Relaxed structures: P21/c NdS2(010) on Fd-3m Ge(100)

1 cell of NdS2(010) on 4 of Ge(100), with [001] along [011]; the film is strained by −0.4% and −1.2% in the plane and +0.8% along its normal. The learned potential PET-MAD placed the film on the substrate, for up to three pairs of terminations. DFT then relaxed up to 6 Å on each side of the interface, with the rest of the substrate held and the rest of the film rigid, and the same atoms of each slab alone.

The interface (64 Ge, 8 H, 22 Nd and 44 S atoms), relaxed in r2SCAN+rVV10:
138
Lattice="8.0016 0 0 0 8.0016 0 0 0 60.48" pbc="T T F"
H 1.194 2.016 7.163
H 2.812 2.007 7.168
H 5.195 2.016 7.163
H 6.813 2.007 7.168
H 1.194 6.016 7.163
H 2.812 6.008 7.168
H 5.195 6.016 7.163
H 6.813 6.008 7.168
Ge 0.005 2.009 8.107
Ge 4.006 2.009 8.107
Ge 0.005 6.01 8.107
Ge 4.006 6.01 8.107
Ge 0.003 0.008 9.485
Ge 4.004 0.008 9.485
Ge 0.003 4.009 9.485
Ge 4.004 4.009 9.485
Ge 2.004 0.005 10.894
Ge 6.004 0.005 10.894
Ge 2.004 4.005 10.894
Ge 6.004 4.005 10.894
Ge 2.001 2.005 12.315
Ge 6.002 2.005 12.315
Ge 2.001 6.005 12.315
Ge 6.002 6.005 12.315
Ge 0 2 13.731
Ge 4.001 2 13.731
Ge 0 6.001 13.731
Ge 4.001 6.001 13.731
Ge 0 0 15.146
Ge 4.001 0 15.146
Ge 0 4.001 15.146
Ge 4.001 4.001 15.146
Ge 2 0 16.56
Ge 6.001 0 16.56
Ge 2 4.001 16.56
Ge 6.001 4.001 16.56
Ge 2 2 17.975
Ge 6.001 2 17.975
Ge 2 6.001 17.975
Ge 6.001 6.001 17.975
Ge 0 2 19.389
Ge 4.001 2 19.389
Ge 0 6.001 19.389
Ge 4.001 6.001 19.389
Ge 0 0 20.804
Ge 4.001 0 20.804
Ge 0 4.001 20.804
Ge 4.001 4.001 20.804
Ge 2 0 22.218
Ge 6.001 0 22.218
Ge 2 4.001 22.218
Ge 6.001 4.001 22.218
Ge 2 2 23.633
Ge 6.001 2 23.633
Ge 2 6.001 23.633
Ge 6.001 6.001 23.633
Ge 4.006 1.975 24.977
Ge 3.984 6.031 25.017
Ge 7.993 2.002 25.122
Ge 0.032 6.017 25.146
Ge 3.984 3.979 26.296
Ge 3.961 0.034 26.44
Ge 0.035 3.992 26.586
Ge 0.037 0.033 26.655
Ge 5.882 4.104 27.793
Ge 2.152 3.822 27.897
Ge 5.886 7.889 27.945
Ge 2.13 0.188 28.108
Ge 2.753 5.939 28.952
Ge 5.325 2.086 29.071
Ge 5.265 5.865 29.426
Ge 2.737 2.147 29.734
S 7.001 2.443 30.721
S 1.465 5.524 30.907
Nd 7.124 7.652 31.037
S 2.967 5.362 32.364
Nd 4.976 3.09 32.605
S 5.106 0.317 32.744
Nd 0.968 3.265 32.848
S 0.964 0.397 32.899
S 6.795 5.377 32.984
S 5.148 5.35 34.349
Nd 3.072 7.607 34.518
S 3.008 2.471 34.679
S 7.009 2.514 34.799
Nd 7.056 7.621 34.923
S 1.15 5.378 35.121
S 2.883 5.429 36.367
Nd 4.959 3.207 36.625
S 5.025 0.332 36.735
S 1.025 0.33 36.822
Nd 0.957 3.205 36.932
S 6.852 5.423 37.158
S 5.155 5.415 38.433
Nd 3.05 7.628 38.657
S 2.982 2.503 38.77
S 6.981 2.502 38.852
Nd 7.05 7.631 38.968
S 1.148 5.414 39.192
S 2.845 5.423 40.467
Nd 4.959 3.207 40.691
S 5.025 0.332 40.801
S 1.025 0.33 40.887
Nd 0.957 3.205 40.998
S 6.852 5.423 41.224
S 5.155 5.415 42.499
Nd 3.05 7.628 42.722
S 2.982 2.503 42.836
S 6.981 2.502 42.918
Nd 7.05 7.631 43.034
S 1.148 5.414 43.258
S 2.845 5.423 44.532
Nd 4.959 3.207 44.757
S 5.025 0.332 44.866
S 1.025 0.33 44.953
Nd 0.957 3.205 45.063
S 6.852 5.423 45.289
S 5.155 5.415 46.565
Nd 3.05 7.628 46.788
S 2.982 2.503 46.902
S 6.981 2.502 46.984
Nd 7.05 7.631 47.1
S 1.148 5.414 47.323
S 2.787 5.437 48.672
Nd 4.935 3.207 48.843
S 4.99 0.277 48.969
S 0.966 0.348 49.139
Nd 0.883 3.261 49.282
S 6.814 5.441 49.488
S 5.23 5.401 50.914
S 2.985 2.444 50.958
Nd 3.075 7.506 51.015
S 6.907 2.542 51.157
Nd 6.98 7.752 51.214
S 1.081 5.532 51.835
Nd 4.77 3.1 52.779
S 2.774 5.48 53.043
S 4.986 0.412 53.116

The strained slab of P21/c NdS2(010) alone (22 Nd and 44 S atoms), relaxed in r2SCAN+rVV10:
66
Lattice="8.0016 0 0 0 8.0016 0 0 0 35.84" pbc="T T F"
S 7.035 2.454 6.834
S 1.216 5.329 6.869
Nd 7.245 7.771 7.186
S 2.926 5.283 8.099
Nd 5.077 3.088 8.72
S 5.125 0.323 8.789
Nd 0.914 3.362 8.888
S 1.027 0.443 8.967
S 6.78 5.444 8.963
S 5.159 5.412 10.375
Nd 3.122 7.598 10.572
S 3.028 2.483 10.74
S 7.011 2.53 10.884
Nd 7.072 7.622 11.003
S 1.188 5.416 11.146
S 2.879 5.45 12.449
Nd 4.959 3.227 12.692
S 5.026 0.352 12.801
S 1.026 0.351 12.888
Nd 0.957 3.225 12.998
S 6.852 5.444 13.224
S 5.155 5.435 14.499
Nd 3.051 7.649 14.723
S 2.982 2.524 14.836
S 6.982 2.522 14.919
Nd 7.051 7.651 15.034
S 1.148 5.434 15.258
S 2.846 5.443 16.533
Nd 4.959 3.227 16.757
S 5.026 0.352 16.867
S 1.026 0.351 16.953
Nd 0.957 3.225 17.064
S 6.852 5.444 17.29
S 5.155 5.435 18.565
Nd 3.051 7.649 18.788
S 2.982 2.524 18.902
S 6.982 2.522 18.984
Nd 7.051 7.651 19.1
S 1.148 5.434 19.324
S 2.846 5.443 20.598
Nd 4.959 3.227 20.823
S 5.026 0.352 20.932
S 1.026 0.351 21.019
Nd 0.957 3.225 21.129
S 6.852 5.444 21.356
S 5.155 5.435 22.631
Nd 3.051 7.649 22.854
S 2.982 2.524 22.968
S 6.982 2.522 23.05
Nd 7.051 7.651 23.166
S 1.148 5.434 23.389
S 2.788 5.457 24.738
Nd 4.936 3.228 24.909
S 4.99 0.298 25.035
S 0.966 0.368 25.205
Nd 0.883 3.281 25.348
S 6.814 5.462 25.554
S 2.986 2.464 27.024
S 5.231 5.421 26.98
Nd 3.076 7.526 27.081
S 6.908 2.562 27.223
Nd 6.981 7.772 27.28
S 1.082 5.553 27.901
Nd 4.771 3.12 28.845
S 2.775 5.5 29.109
S 4.986 0.432 29.182

The interface (64 Ge, 8 H, 22 Nd and 44 S atoms), relaxed in r2SCAN+rVV10:
138
Lattice="8.0016 0 0 0 8.0016 0 0 0 60.48" pbc="T T F"
H 1.194 2.016 7.048
H 5.195 2.016 7.048
H 1.194 6.016 7.048
H 5.195 6.016 7.048
H 2.812 2.007 7.053
H 6.813 2.007 7.053
H 2.812 6.008 7.053
H 6.813 6.008 7.053
Ge 0.005 2.009 7.992
Ge 4.006 2.009 7.992
Ge 0.005 6.01 7.992
Ge 4.006 6.01 7.992
Ge 0.003 0.008 9.369
Ge 4.004 0.008 9.369
Ge 0.003 4.009 9.369
Ge 4.004 4.009 9.369
Ge 2.004 0.005 10.779
Ge 6.004 0.005 10.779
Ge 2.004 4.005 10.779
Ge 6.004 4.005 10.779
Ge 2.001 2.005 12.2
Ge 6.002 2.005 12.2
Ge 2.001 6.005 12.2
Ge 6.002 6.005 12.2
Ge 0 2 13.616
Ge 4.001 2 13.616
Ge 0 6.001 13.616
Ge 4.001 6.001 13.616
Ge 0 0 15.031
Ge 4.001 0 15.031
Ge 0 4.001 15.031
Ge 4.001 4.001 15.031
Ge 2 0 16.445
Ge 6.001 0 16.445
Ge 2 4.001 16.445
Ge 6.001 4.001 16.445
Ge 2 2 17.86
Ge 6.001 2 17.86
Ge 2 6.001 17.86
Ge 6.001 6.001 17.86
Ge 0 2 19.274
Ge 4.001 2 19.274
Ge 0 6.001 19.274
Ge 4.001 6.001 19.274
Ge 0 0 20.689
Ge 4.001 0 20.689
Ge 0 4.001 20.689
Ge 4.001 4.001 20.689
Ge 2 0 22.103
Ge 6.001 0 22.103
Ge 2 4.001 22.103
Ge 6.001 4.001 22.103
Ge 2 2 23.518
Ge 6.001 2 23.518
Ge 2 6.001 23.518
Ge 6.001 6.001 23.518
Ge 4 1.951 24.87
Ge 4.019 6.017 24.901
Ge 0.011 1.988 24.998
Ge 7.979 6.008 25.036
Ge 4.061 3.963 26.172
Ge 4.062 0.004 26.347
Ge 7.956 3.971 26.455
Ge 7.966 0.025 26.551
Ge 2.126 3.98 27.611
Ge 5.874 3.833 27.795
Ge 2.126 7.945 27.862
Ge 5.888 0.173 28.013
Ge 2.726 2.098 29.035
Ge 5.473 5.924 28.986
Ge 2.916 5.805 29.053
Ge 5.326 2.158 29.631
S 1.022 2.45 30.575
S 6.865 5.577 30.703
Nd 0.752 7.713 30.816
S 2.185 5.445 31.11
Nd 3.107 3.116 32.536
S 3.051 0.367 32.596
Nd 7.08 3.381 32.685
S 7.107 0.507 32.799
S 4.918 5.419 32.836
S 3.291 5.387 34.238
S 1.129 2.704 34.541
S 5.181 2.561 34.648
Nd 5.151 7.657 34.648
Nd 1.213 7.873 34.603
S 7.421 5.534 34.787
S 1.017 5.548 36.237
Nd 3.114 3.381 36.478
S 3.18 0.505 36.588
S 7.182 0.504 36.675
Nd 7.113 3.379 36.785
S 5.007 5.597 37.011
S 3.31 5.588 38.286
Nd 1.205 7.802 38.51
S 1.137 2.677 38.623
S 5.136 2.676 38.705
Nd 5.205 7.805 38.821
S 7.304 5.588 39.045
S 1 5.596 40.32
Nd 3.114 3.381 40.544
S 3.18 0.505 40.654
S 7.182 0.504 40.74
Nd 7.113 3.379 40.851
S 5.007 5.597 41.077
S 3.31 5.588 42.352
Nd 1.205 7.802 42.575
S 1.137 2.677 42.689
S 5.136 2.676 42.771
Nd 5.205 7.805 42.887
S 7.304 5.588 43.111
S 1 5.596 44.385
Nd 3.114 3.381 44.61
S 3.18 0.505 44.719
S 7.182 0.504 44.806
Nd 7.113 3.379 44.916
S 5.007 5.597 45.142
S 3.31 5.588 46.417
Nd 1.205 7.802 46.641
S 1.137 2.677 46.755
S 5.136 2.676 46.837
Nd 5.205 7.805 46.952
S 7.304 5.588 47.176
S 0.961 5.606 48.511
S 3.143 0.502 48.854
S 7.162 0.453 48.914
Nd 3.104 3.394 48.85
Nd 7.087 3.352 48.984
S 4.959 5.636 49.336
S 3.459 5.63 50.825
Nd 1.141 7.671 50.807
S 1.177 2.564 50.871
Nd 5.315 7.913 51.037
S 5.162 2.691 51.051
S 7.201 5.553 51.438
Nd 7.299 3.089 52.787
S 0.792 5.538 52.811
S 7.174 0.462 53.04

The strained slab of P21/c NdS2(010) alone (22 Nd and 44 S atoms), relaxed in r2SCAN+rVV10:
66
Lattice="8.0016 0 0 0 8.0016 0 0 0 35.84" pbc="T T F"
S 1.079 2.541 6.782
S 7.556 5.46 6.952
Nd 0.992 7.908 7.084
S 1.137 5.42 8.346
Nd 2.937 3.077 8.743
S 3.142 0.324 8.757
S 7.109 0.459 8.93
S 4.856 5.314 8.887
Nd 7.183 3.344 8.951
S 3.329 5.337 10.383
Nd 1.195 7.641 10.729
S 1.12 2.508 10.816
S 5.154 2.461 10.866
Nd 5.182 7.58 10.853
S 7.304 5.388 11.169
S 1.009 5.415 12.469
Nd 3.094 3.194 12.693
S 3.16 0.318 12.802
S 7.162 0.317 12.889
Nd 7.093 3.192 12.999
S 4.987 5.41 13.225
S 3.29 5.402 14.5
Nd 1.185 7.615 14.724
S 1.117 2.49 14.837
S 5.117 2.489 14.92
Nd 5.186 7.618 15.035
S 7.285 5.401 15.259
S 0.98 5.41 16.534
Nd 3.094 3.194 16.758
S 3.16 0.318 16.868
S 7.162 0.317 16.954
Nd 7.093 3.192 17.065
S 4.987 5.41 17.291
S 3.29 5.402 18.566
Nd 1.185 7.615 18.789
S 1.117 2.49 18.903
S 5.117 2.489 18.985
Nd 5.186 7.618 19.101
S 7.285 5.401 19.325
S 0.98 5.41 20.599
Nd 3.094 3.194 20.824
S 3.16 0.318 20.933
S 7.162 0.317 21.02
Nd 7.093 3.192 21.13
S 4.987 5.41 21.357
S 3.29 5.402 22.632
Nd 1.185 7.615 22.855
S 1.117 2.49 22.969
S 5.117 2.489 23.051
Nd 5.186 7.618 23.167
S 7.285 5.401 23.39
S 0.941 5.419 24.725
S 3.123 0.315 25.069
S 7.142 0.266 25.129
Nd 3.084 3.208 25.064
Nd 7.067 3.165 25.198
S 4.939 5.449 25.55
S 3.439 5.443 27.039
Nd 1.121 7.484 27.021
S 1.157 2.377 27.085
S 5.142 2.504 27.265
Nd 5.295 7.726 27.251
S 7.181 5.366 27.652
Nd 7.279 2.902 29.001
S 0.772 5.351 29.025
S 7.154 0.275 29.254
